Crystal record: Zr2NiGeSi (C2/m)

This crystal was built from Hf2NiGeSi (C2/m; itself a constructed crystal) by replacing Hf by Zr.

How was it computed?
The geometry is from r2SCAN (VASP, 500 eV cutoff) under symmetry constraints. Values from the machine-learned potential SevenNet-l3i5 follow a separate relaxation.

Computing times, on virtual CPUs of a shared Intel Xeon server
Method | k-points | One run
r2SCAN (VASP) | 10×10×4 | not given
r2SCAN (GPAW) | 10×10×4 | 16 min on 8 CPUs
SevenNet-l3i5 | n/a | under 1 s on 1 CPU
One run is the wall time to compute the 10-atom cell from scratch, at fixed geometry with those k-points, plus any analysis of its bands, orbitals and charges, which differs between methods.

The properties listed below are for a state with no moment on Ni. The density of states is a broadened average over interpolated bands, and can be 20% or more from the value at the Fermi level itself.

What does the calculation predict?
Property | Method and value
Formation energy (eV/atom) | r2SCAN gives −0.924, SevenNet-l3i5 gives −0.911
Volume per atom (Å³) | r2SCAN gives 16.38, SevenNet-l3i5 gives 16.58
Bulk modulus (GPa) | SevenNet-l3i5 gives 150
Density of states within 0.4 eV of E_F (states/eV per atom) | r2SCAN gives 0.51

It has no band gap in r2SCAN, and the states at the Fermi level are mainly Zr d and Ni d.

What is known of its stability?
At 0 K, SevenNet-l3i5 finds no imaginary vibration in a supercell of 40 atoms.

Where are the atoms?
{"space_group": "C2/m (No. 12)", "abc_angstrom": [9.898, 3.905, 9.61], "angles": [90, 118.09, 90], "sites": [["Si", "4i", 0.6443, 0, 0.0652], ["Ni", "4i", 0.2769, 0, 0.138], ["Ge", "4i", 0.5212, 0, 0.3787], ["Zr", "4i", 0.0005, 0, 0.1711], ["Zr", "4i", 0.1896, 0, 0.6064]]}